Relaxed structures from a DFT study of the aqueous cleavage of the Si-O bond of Si(OH)3-OSn(OH)3 (a cluster model of a silicate of Sn) by F⁻; 3 further explicit waters

They can include metastable forms and fragments. Learned potentials proposed many of the starting structures.

The reactants' complex (1 F, 12 H, 10 O, 1 Si and 1 Sn atoms, charge -1, singlet), relaxed in B3LYP-D4 in a continuum of water:
25
pbc="F F F"
O 2.522 -0.791 0.362
Sn 0.536 -1.067 0.829
O 0.726 -0.974 2.847
O 0.517 -3.096 0.773
O 0.139 0.91 0.583
Si 0.837 2.11 -0.248
O 0.826 3.543 0.571
O 2.398 1.705 -0.581
O -0.003 2.473 -1.605
F -1.253 0.383 -2.481
O -3.056 0.243 -0.63
O -1.676 -1.191 1.047
O 0.134 -1.312 -1.337
H 2.836 -1.476 -0.249
H 0.678 -0.053 3.149
H 0.809 -3.454 1.626
H 1.421 3.618 1.331
H 2.612 0.772 -0.299
H -0.497 1.706 -2.009
H -2.413 0.359 -1.385
H -3.203 1.133 -0.276
H -2.005 -2.102 0.971
H -2.225 -0.625 0.403
H -0.202 -2.193 -1.568
H -0.46 -0.621 -1.825

The products' complex (1 F, 12 H, 10 O, 1 Si and 1 Sn atoms, charge -1, singlet), relaxed in B3LYP-D4 in a continuum of water:
25
pbc="F F F"
O -0.966 -1.621 -0.757
Sn 0.537 -0.198 -0.671
O 1.047 -0.299 -2.648
O 2.028 -1.54 -0.146
O 0.097 0.215 1.305
Si -3.346 0.387 0.849
O -3.336 -1.103 0.201
O -2.359 0.52 2.134
O -3.096 1.558 -0.251
F -4.839 0.611 1.407
O 4.035 -0.132 0.854
O -0.63 1.45 -1.107
O 2.236 1.344 -0.459
H -1.017 -2.002 -1.647
H 1.67 -1.028 -2.788
H 1.647 -2.299 0.321
H -2.444 -1.368 -0.199
H -1.383 0.406 1.897
H -2.158 1.569 -0.63
H 3.98 -0.054 1.819
H 0.613 -0.364 1.887
H 3.347 -0.812 0.602
H -0.592 1.637 -2.057
H 2.989 0.973 0.085
H 1.94 2.149 -0.002

An intermediate (1 F, 12 H, 10 O, 1 Si and 1 Sn atoms, charge -1, singlet), relaxed in B3LYP-D4 in a continuum of water:
25
pbc="F F F"
O -1.667 1.994 -0.324
Sn -1.164 0.209 0.58
O -3.022 -0.548 0.279
O -1.69 0.654 2.497
O 0.777 0.631 0.768
Si 2.274 -0.098 0.411
O 3.153 1.222 0.985
O 1.944 -1.441 1.419
O 1.895 -0.251 -1.248
F 3.825 -0.845 0.051
O -1.858 1.304 -2.908
O -0.587 -1.915 1.194
O -0.671 -0.652 -1.454
H -0.939 2.629 -0.231
H -3.039 -1.115 -0.506
H -0.919 0.988 2.981
H 2.551 1.911 1.303
H 2.629 -2.126 1.394
H 2.572 -0.714 -1.764
H -2.784 1.145 -3.147
H 0.402 -1.879 1.391
H -1.885 1.701 -1.992
H -1.03 -2.197 2.01
H -1.089 -0.07 -2.143
H 0.324 -0.538 -1.545

An intermediate (1 F, 12 H, 10 O, 1 Si and 1 Sn atoms, charge -1, singlet), relaxed in B3LYP-D4 in a continuum of water:
25
pbc="F F F"
O -2.421 1.188 1.203
Sn -1.506 0.295 -0.377
O -1.864 -1.582 0.392
O -0.856 2.097 -1.088
O 0.398 0.287 0.655
Si 2.139 0.608 0.2
O 2.091 -0.798 -0.752
O 1.757 2.035 -0.542
O 2.491 0.493 1.836
F 3.808 0.829 -0.17
O -0.167 -1.718 2.457
O -0.247 -0.801 -1.929
O -3.006 0.25 -1.76
H -2.867 0.527 1.756
H -1.661 -2.271 -0.26
H -1.058 2.204 -2.03
H 2.91 -0.97 -1.24
H 0.79 2.165 -0.73
H 3.438 0.559 2.023
H -0.608 -1.411 3.264
H -0.892 -1.808 1.78
H 0.699 -0.88 -1.598
H -0.209 -0.36 -2.793
H -3.491 -0.587 -1.702
H 0.33 -0.351 1.405

A reactant or product on its own (6 H, 7 O, 1 Si and 1 Sn atoms, singlet), relaxed in B3LYP-D4 in a continuum of water:
15
pbc="F F F"
O 0.504 0.751 -1.901
Si 0.842 1.477 -0.471
O 2.439 1.799 -0.317
O 0.208 2.984 -0.417
O 0.3 0.541 0.753
Sn -0.671 -1.18 0.846
O -0.505 -1.707 -1.067
O -2.489 -0.993 1.578
O 0.161 -2.402 2.144
H 0.115 -0.151 -1.858
H 3.061 1.056 -0.338
H -0.752 3.082 -0.5
H -1.252 -2.238 -1.394
H -3.032 -0.382 1.05
H 1.071 -2.635 1.892
